Relaxed structures from a DFT study of these cases:
- an O vacancy near the interface of amorphous Al2O3 on bixbyite In2O3(001)
- an O vacancy with added H near the interface of amorphous Al2O3 on bixbyite In2O3(001)

They can include metastable forms and reference structures, such as a clean host or a free molecule. Learned potentials proposed many of the starting structures, and made any amorphous part.

A periodic cell (Al44HIn48O137, charge +3), relaxed in r2SCAN:
230
Lattice="10.1571 0 0 0 10.1571 0 0 0 26.5713" pbc="T T T"
O 6.508 4.036 0.109
O 1.993 4.505 0.303
O 3.902 9.461 0.353
In 2.701 7.77 0.96
In 7.893 2.696 1.111
In 0.105 4.957 1.099
In 7.628 7.757 1.147
In 0.232 9.832 1.064
In 5.31 0.57 1.249
In 2.721 2.771 1.252
In 5.379 5.434 1.277
O 9.334 1.247 2.084
O 1.219 6.446 2.135
O 6.333 9.1 2.127
O 4.22 4.033 2.222
O 4.029 6.795 2.341
O 1.739 9.176 2.405
O 3.685 1.337 2.544
O 8.748 4.14 2.477
O 6.814 6.352 2.525
O 9.094 8.67 2.462
O 6.522 1.751 2.617
O 1.386 3.641 2.688
In 7.846 0.135 3.306
In 2.672 5.257 3.3
In 0.498 7.777 3.635
In 9.983 2.687 3.666
In 5.526 7.78 3.653
In 4.939 2.689 3.75
In 2.668 0.173 3.978
In 7.808 5.244 4.047
O 1.357 1.723 4.821
O 6.451 3.709 4.813
O 9.117 6.835 4.79
O 4.016 8.751 4.752
O 6.799 9.223 4.842
O 8.748 1.29 4.861
O 3.671 4.167 4.897
O 1.748 6.377 4.872
O 6.327 6.47 5.229
O 1.256 9.133 5.202
O 4.103 1.366 5.272
O 9.221 4.054 5.252
In 0.162 0.527 6.194
In 2.69 2.74 6.189
In 7.786 2.726 6.193
In 5.223 4.935 6.205
In 0.169 5.617 6.183
In 2.679 7.81 6.184
In 7.76 7.813 6.17
In 5.236 9.996 6.169
O 6.336 1.397 7.16
O 1.275 4.091 7.186
O 4.11 6.478 7.197
O 9.184 9.161 7.156
O 6.801 4.158 7.533
O 8.743 6.407 7.535
O 3.644 9.248 7.538
O 1.715 1.33 7.568
O 9.111 1.768 7.636
O 1.349 6.859 7.632
O 6.417 8.786 7.608
O 4.017 3.706 7.665
In 7.749 0.207 8.342
In 2.684 5.293 8.382
In 5.573 2.733 8.708
In 0.495 2.764 8.706
In 9.957 7.835 8.695
In 4.855 7.851 8.704
In 7.769 5.299 9.027
In 2.685 0.222 9.063
O 9.132 3.753 9.835
O 6.399 6.881 9.819
O 6.798 1.303 9.931
O 4.023 1.787 9.914
O 1.318 8.821 9.855
O 8.703 9.271 9.906
O 1.713 4.219 9.966
O 3.6 6.445 9.972
O 1.256 1.447 10.332
O 6.357 4.107 10.254
O 9.195 6.521 10.317
O 4.096 9.191 10.331
In 7.793 2.797 11.184
In 0.154 4.984 11.25
In 5.211 5.629 11.163
In 7.722 7.847 11.2
In 0.092 10.082 11.193
In 5.197 0.572 11.265
In 2.686 2.78 11.262
In 2.639 7.88 11.267
O 4.121 4.134 12.164
O 9.205 1.485 12.338
O 6.268 9.177 12.363
O 6.792 6.351 12.53
O 1.164 6.512 12.463
O 6.424 1.896 12.556
O 8.754 4.218 12.594
O 9.01 8.906 12.59
O 1.621 9.267 12.584
O 1.405 3.742 12.722
O 3.957 6.966 12.724
O 3.623 1.36 12.825
In 7.681 0.288 13.308
In 2.711 5.346 13.442
In 4.94 2.85 13.737
In 10.004 2.88 13.803
In 5.606 7.584 13.768
In 0.235 7.878 13.785
In 2.297 0.311 14.112
In 7.881 5.369 14.135
O 3.844 4.248 14.827
O 8.552 7.298 14.771
O 5.803 1.389 15.092
O 0.947 1.602 15.1
O 6.771 3.639 15.055
O 8.548 0.999 15.167
O 9.371 4.266 15.264
O 6.099 6.162 15.283
O 6.119 8.981 15.27
O 0.952 9.125 15.273
O 2.341 6.343 15.393
Al 7.261 2.076 15.751
Al 4.987 0.145 15.904
O 3.302 0.765 15.968
Al 7.639 8.182 16.016
Al 10.008 0.174 16.077
Al 6.043 4.731 16.27
Al 3.132 4.873 16.337
O 1.637 3.857 16.44
Al 1.903 2.01 16.679
Al 0.048 4.693 16.722
Al 1.73 7.074 16.883
O 8.974 9.056 16.906
O 0.091 6.425 17.138
O 4.67 4.023 17.165
O 7.472 4.833 17.404
O 0.636 0.991 17.506
O 7.308 2.046 17.519
O 6.957 7.569 17.486
O 5.45 0.053 17.57
O 2.936 6.022 17.786
O 1.435 8.405 18.029
H 4.724 9.684 18.085
O 9.745 3.819 18.26
Al 9.79 8.14 18.325
O 2.485 2.639 18.391
Al 7.596 6.236 18.441
Al 7.987 3.415 18.457
Al 4.193 3.104 18.607
Al 6.562 0.871 18.766
O 4.244 8.491 18.811
Al 5.926 8.107 18.861
Al 0.758 0.646 19.277
Al 1.075 3.484 19.289
O 5.034 1.756 19.441
O 8.897 6.922 19.439
Al 2.61 8.67 19.364
O 6.199 6.484 19.47
Al 3.134 5.854 19.554
O 6.838 9.427 19.562
O 9.717 9.498 19.58
O 6.896 3.875 19.738
O 2.423 0.211 19.793
O 4.183 4.373 19.79
O 7.765 1.459 20.013
O 1.694 4.875 20.124
O 0.32 2.134 20.159
O 2.24 7.256 20.316
Al 5.972 5.273 20.726
Al 8.261 9.809 20.688
Al 3.985 0.911 20.83
Al 6.545 2.524 20.977
O 4.353 6.222 21.202
Al 8.606 6.753 21.294
Al 9.329 2.233 21.598
O 3.159 2.359 21.593
Al 3.814 4.044 21.574
Al 1.668 6.118 21.713
O 5.616 1.154 21.757
O 7.37 5.633 21.765
O 7.886 8.34 21.774
O 3.764 9.446 21.784
O 5.532 3.879 21.87
O 9.204 0.497 22.011
O 10.075 6.089 22.035
O 7.825 2.911 22.125
Al 4.016 7.663 22.22
O 0.188 3.365 22.507
O 2.502 4.623 22.576
Al 1.836 2.792 22.852
O 2.426 7.307 22.878
O 1.501 0.933 22.957
Al 7.013 4.155 23.18
Al 2.952 10.119 23.22
Al 0.021 0.041 23.428
Al 9.985 4.911 23.448
Al 6.971 8.253 23.372
Al 5.769 1.13 23.519
O 5.251 7.695 23.493
O 0.134 8.535 23.949
O 6.943 9.978 23.997
O 4.132 0.897 24.121
O 6.213 2.683 24.185
O 8.477 4.614 24.225
O 6.17 5.356 24.178
O 7.992 7.324 24.432
O 1.682 3.151 24.605
O 0.914 5.834 24.552
Al 1.784 7.678 24.574
O 2.526 9.321 24.67
O 9.514 1.049 24.781
Al 4.867 6.32 24.901
O 4.127 4.546 25.235
Al 2.36 4.868 25.214
Al 7.513 5.759 25.309
Al 7.956 0.343 25.395
Al 9.471 7.754 25.408
O 3.169 6.775 25.466
Al 0.494 2.244 25.589
Al 5.294 3.25 25.585
Al 3.252 0.459 25.765
O 6.048 6.716 26.289
O 0.908 8.044 26.316
O 8.642 9.134 26.307
O 4.241 1.998 26.431
O 1.618 1.157 26.525
O 6.964 1.172 26.517
O 9.622 3.227 26.566
O 8.821 6.329 26.558

A periodic cell (Al44HIn48O137, charge +3), relaxed in r2SCAN:
230
Lattice="10.1571 0 0 0 10.1571 0 0 0 26.5713" pbc="T T T"
O 6.49 4.05 0.056
O 1.959 4.499 0.29
O 3.882 9.468 0.347
In 2.672 7.775 0.961
In 7.868 2.705 1.089
In 0.076 4.97 1.083
In 7.599 7.762 1.137
In 0.198 9.831 1.054
In 5.294 0.572 1.236
In 2.7 2.775 1.251
In 5.355 5.431 1.254
O 9.306 1.251 2.061
O 1.205 6.443 2.126
O 6.313 9.103 2.123
O 4.212 4.025 2.209
O 4.013 6.79 2.33
O 9.077 8.664 2.445
O 1.718 9.179 2.395
O 3.674 1.336 2.533
O 8.736 4.137 2.459
O 6.798 6.34 2.508
O 6.512 1.75 2.592
O 1.373 3.64 2.685
In 7.831 0.13 3.302
In 2.667 5.249 3.3
In 0.49 7.771 3.633
In 4.934 2.681 3.745
In 9.979 2.672 3.661
In 5.527 7.761 3.654
In 2.675 0.157 3.975
In 7.805 5.229 4.041
O 4.022 8.734 4.748
O 1.363 1.707 4.818
O 6.46 3.68 4.812
O 9.124 6.813 4.78
O 6.808 9.197 4.839
O 8.755 1.268 4.85
O 3.676 4.149 4.894
O 1.75 6.364 4.867
O 9.225 4.034 5.242
O 6.337 6.445 5.224
O 1.27 9.112 5.197
O 4.119 1.342 5.265
In 0.176 0.502 6.192
In 2.705 2.714 6.193
In 7.799 2.697 6.198
In 5.242 4.903 6.212
In 0.185 5.587 6.183
In 2.699 7.784 6.187
In 7.779 7.784 6.177
In 5.253 9.974 6.178
O 6.359 1.364 7.179
O 1.293 4.06 7.191
O 4.131 6.445 7.193
O 9.213 9.126 7.155
O 6.821 4.122 7.54
O 8.773 6.371 7.529
O 3.675 9.211 7.541
O 1.745 1.29 7.574
O 9.136 1.734 7.627
O 1.383 6.826 7.634
O 6.447 8.759 7.61
O 4.044 3.663 7.669
In 7.785 0.172 8.36
In 2.716 5.256 8.395
In 0.528 2.712 8.717
In 5.6 2.7 8.733
In 4.902 7.803 8.708
In 10.004 7.804 8.699
In 7.822 5.234 9.033
In 2.724 0.185 9.076
O 6.459 6.818 9.798
O 9.16 3.671 9.851
O 1.371 8.777 9.889
O 8.771 9.235 9.908
O 6.827 1.263 9.952
O 4.064 1.746 9.959
O 1.76 4.153 9.965
O 3.666 6.396 9.975
O 1.3 1.39 10.35
O 6.411 4.041 10.284
O 9.259 6.45 10.288
O 4.144 9.166 10.319
In 7.816 2.7 11.234
In 0.197 4.911 11.239
In 5.283 5.587 11.176
In 7.811 7.786 11.174
In 0.161 10.017 11.246
In 5.253 0.53 11.295
In 2.712 2.721 11.295
In 2.729 7.856 11.274
O 4.176 4.07 12.163
O 6.353 9.106 12.224
O 9.22 1.38 12.345
O 1.285 6.468 12.345
O 6.886 6.313 12.51
O 8.8 4.129 12.58
O 9.138 8.777 12.617
O 6.458 1.777 12.695
O 1.418 3.685 12.738
O 4.072 6.949 12.723
O 1.747 9.242 12.685
O 3.647 1.326 12.924
In 7.749 0.103 13.376
In 2.771 5.317 13.358
In 5.738 7.631 13.729
In 4.947 2.812 13.808
In 9.994 2.796 13.816
In 0.465 7.798 13.788
In 7.943 5.298 14.089
In 2.413 0.295 14.265
O 3.857 4.337 14.81
O 8.924 7.03 14.779
O 6.729 3.634 15.013
O 6.839 8.983 14.96
O 8.591 1.065 15.136
O 0.933 1.547 15.112
O 6.213 6.213 15.224
O 9.325 4.156 15.314
O 2.226 6.423 15.282
O 5.614 1.468 15.443
O 1.122 9.045 15.419
Al 7.259 2.067 15.71
Al 7.982 8.001 15.911
Al 10.049 0.209 16.087
Al 6.03 4.791 16.201
O 3.094 1.07 16.278
Al 3.061 5.011 16.27
H 6.259 9.523 16.319
O 1.59 3.96 16.388
Al 1.74 2.174 16.74
Al 0.011 4.792 16.703
Al 1.657 7.296 16.743
Al 4.701 0.938 16.816
O 9.089 9.051 16.875
O 4.616 4.206 17.104
O 0.07 6.52 17.157
O 5.849 9.796 17.218
O 7.452 4.855 17.363
O 7.09 7.552 17.354
O 0.511 1.11 17.544
O 7.496 2.022 17.47
O 2.841 6.148 17.705
O 1.4 8.503 18.05
O 9.738 3.944 18.288
O 2.392 2.799 18.424
Al 7.995 3.463 18.382
Al 7.579 6.271 18.412
Al 9.792 8.143 18.351
O 4.987 1.651 18.501
Al 4.123 3.236 18.473
Al 6.73 0.799 18.606
Al 5.878 8.217 18.579
O 4.194 8.415 18.838
Al 0.678 0.698 19.276
Al 1.025 3.584 19.348
O 6.132 6.548 19.34
Al 2.599 8.717 19.333
O 8.874 6.932 19.447
Al 3.125 5.991 19.48
O 6.859 9.401 19.468
O 6.831 3.841 19.648
O 9.675 9.528 19.589
O 4.191 4.43 19.719
O 2.372 0.273 19.787
O 7.677 1.435 20.013
O 0.255 2.195 20.169
O 1.732 4.95 20.167
O 2.188 7.335 20.331
Al 5.907 5.316 20.597
Al 8.209 9.805 20.67
Al 3.72 0.884 20.906
Al 6.558 2.586 20.938
O 4.284 6.22 21.172
Al 8.559 6.773 21.268
O 5.433 1.255 21.529
O 3.062 2.448 21.513
Al 3.755 4.151 21.512
Al 9.312 2.253 21.628
O 7.31 5.639 21.666
Al 1.629 6.16 21.695
O 5.49 3.921 21.792
O 7.833 8.356 21.76
O 3.67 9.459 21.809
O 9.157 0.514 21.998
O 10.029 6.112 22.026
O 7.79 2.928 22.114
Al 3.956 7.669 22.18
O 0.159 3.393 22.528
O 2.479 4.658 22.615
O 1.471 0.936 22.925
Al 1.817 2.837 22.854
O 2.38 7.337 22.888
Al 6.939 4.221 23.11
Al 6.902 8.284 23.34
Al 2.868 10.068 23.267
Al 10.134 0.052 23.409
Al 5.67 1.176 23.385
Al 9.937 4.947 23.442
O 5.185 7.732 23.457
O 0.091 8.549 23.939
O 6.867 10.043 23.896
O 4.072 0.898 24.06
O 6.113 2.712 24.088
O 6.108 5.405 24.124
O 8.405 4.657 24.172
O 7.923 7.366 24.41
O 1.673 3.135 24.609
O 0.874 5.835 24.555
Al 1.725 7.671 24.593
O 2.457 9.328 24.73
O 9.47 1.069 24.75
Al 4.81 6.336 24.891
O 4.103 4.561 25.247
Al 2.33 4.861 25.201
Al 7.884 0.378 25.335
Al 7.449 5.782 25.28
Al 9.4 7.789 25.394
O 3.12 6.785 25.467
Al 0.461 2.249 25.582
Al 5.264 3.243 25.554
Al 3.217 0.477 25.778
O 6 6.726 26.267
O 0.839 8.044 26.32
O 8.567 9.173 26.272
O 4.202 1.998 26.401
O 1.578 1.165 26.528
O 6.902 1.22 26.458
O 9.583 3.25 26.53
O 8.768 6.348 26.525

A periodic cell (Al44HIn48O137, charge +1), relaxed in r2SCAN:
230
Lattice="10.1571 0 0 0 10.1571 0 0 0 26.5713" pbc="T T T"
O 6.558 4.048 0.093
O 1.938 4.529 0.191
O 3.86 9.429 0.316
In 2.646 7.729 0.908
In 0.079 4.961 1.009
In 7.868 2.688 1.124
In 7.576 7.724 1.131
In 0.197 9.794 1.058
In 5.261 0.542 1.236
In 2.703 2.806 1.172
In 5.288 5.406 1.172
O 9.306 1.22 2.081
O 1.185 6.416 2.116
O 6.298 9.081 2.126
O 4.202 4.008 2.209
O 3.986 6.772 2.299
O 1.716 9.137 2.397
O 3.655 1.33 2.521
O 8.763 4.129 2.465
O 6.756 6.297 2.491
O 9.062 8.63 2.454
O 6.5 1.719 2.613
O 1.386 3.617 2.643
In 7.826 0.106 3.3
In 2.656 5.226 3.278
In 9.996 2.66 3.643
In 0.491 7.745 3.624
In 5.515 7.724 3.633
In 4.923 2.667 3.732
In 2.675 0.138 3.953
In 7.802 5.212 4.02
O 4.027 8.712 4.736
O 1.37 1.696 4.81
O 6.46 3.66 4.81
O 9.126 6.791 4.782
O 6.811 9.171 4.838
O 8.764 1.25 4.852
O 3.674 4.136 4.889
O 1.754 6.342 4.86
O 9.233 4.017 5.237
O 6.344 6.428 5.221
O 1.277 9.095 5.195
O 4.125 1.321 5.26
In 0.186 0.489 6.189
In 2.717 2.695 6.19
In 7.812 2.68 6.191
In 5.25 4.883 6.206
In 0.192 5.567 6.182
In 2.708 7.765 6.179
In 7.788 7.768 6.176
In 5.268 9.957 6.17
O 6.381 1.344 7.176
O 1.305 4.042 7.194
O 4.142 6.43 7.184
O 9.226 9.11 7.159
O 6.845 4.112 7.538
O 8.786 6.359 7.531
O 3.693 9.19 7.527
O 1.763 1.269 7.559
O 9.155 1.723 7.63
O 1.392 6.806 7.629
O 6.465 8.746 7.611
O 4.066 3.653 7.657
In 7.807 0.157 8.377
In 2.73 5.234 8.399
In 0.556 2.688 8.728
In 5.631 2.688 8.734
In 4.919 7.788 8.709
In 10.02 7.787 8.711
In 7.844 5.225 9.042
In 2.761 0.172 9.065
O 6.483 6.816 9.805
O 4.094 1.731 9.899
O 9.19 3.661 9.858
O 1.406 8.758 9.874
O 8.808 9.221 9.923
O 6.867 1.258 9.962
O 1.784 4.123 9.975
O 3.689 6.38 9.954
O 1.339 1.363 10.326
O 6.446 4.036 10.281
O 9.278 6.423 10.297
O 4.178 9.147 10.316
In 5.304 5.575 11.18
In 7.84 7.773 11.197
In 5.265 0.537 11.31
In 2.75 2.682 11.309
In 7.873 2.713 11.256
In 0.215 4.868 11.279
In 2.746 7.831 11.27
In 0.24 9.994 11.275
O 4.204 4.07 12.157
O 1.3 6.434 12.315
O 6.393 9.115 12.266
O 9.338 1.395 12.35
O 6.916 6.294 12.517
O 9.176 8.768 12.616
O 6.537 1.803 12.665
O 8.855 4.09 12.655
O 4.088 6.904 12.685
O 1.785 9.188 12.7
O 3.726 1.333 12.778
O 1.443 3.649 12.757
In 7.857 0.173 13.31
In 2.779 5.287 13.373
In 5.726 7.597 13.715
In 4.963 2.781 13.791
In 0.475 7.73 13.794
In 10.134 2.721 13.962
In 7.944 5.246 14.144
In 2.775 10.099 14.338
O 3.849 4.294 14.826
O 8.866 7.043 14.777
O 6.962 8.986 14.915
O 6.657 3.557 15.069
O 8.712 1.116 15.151
O 1.226 1.426 15.211
O 6.18 6.169 15.185
O 2.139 6.386 15.21
O 5.813 1.151 15.253
H 6.433 9.734 15.292
O 9.312 4.104 15.392
O 1.059 8.887 15.463
Al 7.283 2.018 15.765
Al 8.06 8.028 15.997
Al 0.048 0.182 16.132
Al 5.987 4.777 16.232
Al 4.535 0.572 16.32
Al 3.046 5.021 16.29
O 1.559 3.993 16.421
Al 1.589 7.347 16.677
Al 10.141 4.797 16.797
O 3.565 1.863 16.93
Al 1.823 2.264 16.896
O 9.09 9.119 16.934
O 4.591 4.315 17.172
O 0.013 6.551 17.166
O 7.446 4.889 17.349
O 7.014 7.617 17.327
O 7.274 2.075 17.525
O 5.496 9.937 17.532
O 0.572 1.137 17.589
O 2.803 6.236 17.625
O 1.363 8.579 18.002
Al 7.938 3.483 18.431
O 9.694 4.015 18.411
Al 7.49 6.313 18.398
Al 9.78 8.21 18.41
Al 4.005 3.158 18.45
Al 5.794 8.34 18.528
O 2.216 2.968 18.622
Al 6.438 0.849 18.719
O 4.083 8.12 18.941
Al 0.672 0.787 19.345
Al 3.511 6.34 19.338
O 6.022 6.567 19.282
Al 2.514 8.78 19.319
O 4.941 1.843 19.386
O 8.779 7.001 19.443
O 6.774 9.412 19.54
Al 0.95 3.682 19.587
O 6.837 3.948 19.681
O 4.115 4.561 19.651
O 9.672 9.584 19.652
O 2.377 0.319 19.759
O 7.606 1.464 20.004
O 2.028 7.309 20.146
O 0.159 2.23 20.263
Al 5.82 5.302 20.558
O 1.75 4.814 20.675
Al 8.135 9.9 20.676
Al 3.884 1.044 20.781
Al 6.415 2.593 20.895
O 4.255 6.339 21.157
Al 8.42 6.843 21.255
O 3.022 2.452 21.523
Al 3.562 4.24 21.477
Al 1.46 6.377 21.521
O 5.5 1.222 21.732
Al 9.254 2.311 21.724
O 7.175 5.726 21.679
O 3.67 9.488 21.743
O 5.371 3.95 21.752
O 7.778 8.429 21.792
O 9.909 6.193 21.989
O 9.068 0.567 22.064
O 7.716 3.016 22.06
Al 3.953 7.729 22.206
O 0.179 3.416 22.621
O 2.315 7.337 22.778
O 1.419 0.936 22.923
Al 1.871 2.813 22.942
Al 6.843 4.263 23.055
O 2.777 4.47 23.086
Al 2.871 10.139 23.182
Al 10.102 0.051 23.408
Al 9.887 4.997 23.401
Al 6.872 8.319 23.366
Al 5.668 1.194 23.48
O 5.156 7.767 23.504
O 0.06 8.541 23.928
O 6.838 10.035 24.001
O 4.041 0.913 24.1
O 6.108 2.746 24.139
O 8.352 4.69 24.125
O 6.046 5.411 24.141
O 7.896 7.374 24.416
O 0.846 5.842 24.503
Al 1.704 7.657 24.515
O 2.454 9.311 24.626
O 1.69 2.988 24.709
O 9.451 1.023 24.795
Al 4.806 6.385 24.91
Al 2.394 4.776 25.026
Al 7.431 5.778 25.258
Al 7.878 0.345 25.389
O 3.109 6.796 25.365
Al 9.395 7.765 25.381
Al 0.438 2.179 25.62
Al 5.307 3.245 25.619
O 4.184 4.617 25.571
Al 3.192 0.435 25.736
O 6.017 6.764 26.276
O 0.842 8.036 26.296
O 8.569 9.136 26.307
O 4.217 1.97 26.419
O 6.902 1.198 26.51
O 8.768 6.326 26.509
O 1.562 1.091 26.567
O 9.567 3.201 26.55

A periodic cell (Al44HIn48O137, charge +1), relaxed in r2SCAN:
230
Lattice="10.1571 0 0 0 10.1571 0 0 0 26.5713" pbc="T T T"
O 1.568 1.083 -0.003
O 6.555 4.034 0.107
O 1.944 4.509 0.192
O 3.868 9.424 0.32
In 2.656 7.726 0.923
In 0.091 4.947 1.026
In 7.875 2.68 1.134
In 7.588 7.721 1.141
In 0.204 9.792 1.071
In 5.266 0.536 1.246
In 2.71 2.797 1.187
In 5.307 5.403 1.195
O 9.31 1.217 2.089
O 1.195 6.413 2.12
O 6.306 9.077 2.13
O 4.206 4.005 2.216
O 3.997 6.768 2.309
O 1.723 9.133 2.404
O 3.658 1.325 2.527
O 8.764 4.127 2.472
O 6.768 6.299 2.503
O 9.07 8.628 2.46
O 6.502 1.716 2.618
O 1.385 3.618 2.648
In 7.83 0.104 3.314
In 2.661 5.225 3.293
In 0.495 7.741 3.637
In 5.52 7.727 3.648
In 4.925 2.665 3.745
In 9.996 2.662 3.658
In 2.675 0.14 3.968
In 7.805 5.213 4.035
O 4.025 8.713 4.744
O 1.37 1.698 4.819
O 6.46 3.664 4.817
O 9.125 6.794 4.793
O 6.809 9.172 4.846
O 8.762 1.254 4.858
O 3.675 4.135 4.896
O 1.753 6.344 4.87
O 9.233 4.021 5.247
O 6.343 6.429 5.229
O 1.273 9.098 5.201
O 4.119 1.323 5.266
In 0.181 0.491 6.202
In 2.714 2.699 6.206
In 7.806 2.686 6.205
In 5.247 4.889 6.221
In 0.187 5.573 6.202
In 2.703 7.77 6.195
In 7.784 7.77 6.192
In 5.26 9.96 6.184
O 6.371 1.353 7.178
O 1.302 4.048 7.204
O 4.137 6.437 7.196
O 9.22 9.114 7.169
O 8.778 6.361 7.547
O 3.68 9.199 7.536
O 1.752 1.276 7.569
O 9.148 1.727 7.635
O 6.84 4.12 7.551
O 1.384 6.813 7.642
O 6.454 8.75 7.617
O 4.061 3.663 7.664
In 7.796 0.163 8.384
In 2.726 5.244 8.417
In 0.542 2.697 8.739
In 4.908 7.798 8.726
In 10.01 7.792 8.733
In 5.624 2.701 8.751
In 2.735 0.176 9.083
In 7.832 5.231 9.068
O 6.474 6.829 9.817
O 4.072 1.743 9.898
O 9.177 3.662 9.872
O 1.384 8.768 9.896
O 8.789 9.227 9.929
O 6.853 1.273 9.954
O 1.768 4.136 9.982
O 3.683 6.392 9.973
O 1.303 1.373 10.342
O 6.435 4.05 10.304
O 9.263 6.433 10.318
O 4.157 9.161 10.317
In 5.308 5.608 11.214
In 7.816 7.792 11.22
In 5.253 0.55 11.309
In 2.73 2.695 11.313
In 7.866 2.7 11.275
In 0.204 4.878 11.295
In 2.741 7.844 11.287
In 0.186 10.011 11.296
O 4.182 4.1 12.154
O 6.365 9.129 12.247
O 1.298 6.446 12.331
O 9.275 1.371 12.405
O 6.9 6.321 12.553
O 9.136 8.775 12.644
O 6.513 1.81 12.659
O 8.848 4.096 12.657
O 4.093 6.948 12.725
O 1.747 9.202 12.693
O 3.699 1.354 12.761
O 1.436 3.662 12.774
In 7.754 0.135 13.431
In 2.783 5.31 13.386
In 4.966 2.821 13.761
In 0.444 7.744 13.786
In 5.735 7.664 13.782
In 10.111 2.714 13.955
In 7.946 5.258 14.147
In 2.726 10.126 14.293
O 3.875 4.319 14.831
O 8.908 7.001 14.816
O 6.896 9.002 14.977
O 6.708 3.625 15.052
O 8.706 1.142 15.191
O 5.747 1.345 15.215
O 1.21 1.423 15.214
O 6.189 6.205 15.242
O 2.164 6.372 15.244
O 9.334 4.101 15.399
O 1.058 8.881 15.463
Al 7.274 2.064 15.745
Al 8.009 8.031 15.941
Al 0.022 0.178 16.127
Al 4.486 0.618 16.14
Al 5.987 4.786 16.229
Al 3.059 5.01 16.299
O 1.581 3.974 16.433
H 6.236 9.587 16.588
Al 1.591 7.337 16.673
Al 0.01 4.787 16.789
Al 1.813 2.24 16.894
O 9.081 9.094 16.918
O 3.546 1.802 16.962
O 4.604 4.277 17.175
O 0.029 6.534 17.198
O 5.611 9.904 17.299
O 7.453 4.87 17.363
O 7.043 7.613 17.365
O 7.28 2.064 17.523
O 0.564 1.119 17.593
O 2.795 6.199 17.66
O 1.382 8.565 18.002
Al 4.01 3.107 18.433
Al 7.955 3.475 18.423
O 9.705 4.005 18.414
Al 7.576 6.292 18.386
Al 9.791 8.197 18.383
O 2.224 2.94 18.63
Al 5.84 8.191 18.627
Al 6.482 0.877 18.72
O 4.117 8.101 18.922
Al 0.684 0.766 19.341
O 4.94 1.744 19.327
O 6.126 6.526 19.328
Al 2.541 8.759 19.306
Al 3.439 6.262 19.373
O 8.825 6.991 19.458
O 6.737 9.427 19.495
Al 0.961 3.668 19.581
O 9.667 9.57 19.636
O 6.856 3.889 19.696
O 4.152 4.509 19.657
O 2.388 0.291 19.762
O 7.629 1.433 20.023
O 2.051 7.316 20.171
O 0.176 2.213 20.263
O 1.788 4.833 20.626
Al 5.851 5.257 20.565
Al 8.149 9.878 20.67
Al 3.9 1.008 20.772
Al 6.463 2.57 20.932
O 4.274 6.316 21.14
Al 8.438 6.818 21.26
O 3.044 2.425 21.513
Al 3.595 4.201 21.476
Al 1.477 6.364 21.538
O 5.515 1.21 21.727
Al 9.286 2.283 21.732
O 7.209 5.683 21.69
O 3.695 9.469 21.743
O 5.4 3.921 21.768
O 7.763 8.408 21.767
O 9.93 6.176 21.998
O 9.091 0.536 22.061
O 7.75 2.984 22.093
Al 3.97 7.705 22.202
O 0.205 3.408 22.607
O 2.338 7.32 22.79
O 1.437 0.92 22.917
Al 1.891 2.792 22.938
Al 6.872 4.245 23.077
O 2.783 4.452 23.061
Al 2.889 10.12 23.181
Al 10.122 0.034 23.414
Al 9.908 4.978 23.41
Al 6.88 8.308 23.365
Al 5.679 1.182 23.482
O 5.171 7.747 23.497
O 0.076 8.523 23.928
O 6.851 10.025 23.997
O 4.052 0.904 24.097
O 6.123 2.732 24.147
O 8.376 4.678 24.141
O 6.069 5.401 24.148
O 7.912 7.368 24.411
O 0.873 5.822 24.503
Al 1.723 7.645 24.53
O 2.466 9.303 24.629
O 1.698 2.975 24.703
O 9.464 1.016 24.79
Al 4.818 6.36 24.919
Al 2.401 4.757 25.031
Al 7.448 5.778 25.264
Al 7.889 0.341 25.39
O 3.127 6.791 25.379
Al 9.407 7.763 25.388
O 4.188 4.599 25.545
Al 0.448 2.173 25.626
Al 5.314 3.231 25.627
Al 3.2 0.429 25.742
O 6.03 6.748 26.281
O 0.855 8.027 26.297
O 8.581 9.132 26.308
O 4.22 1.96 26.421
O 6.909 1.19 26.51
O 8.78 6.324 26.512
O 9.573 3.192 26.554
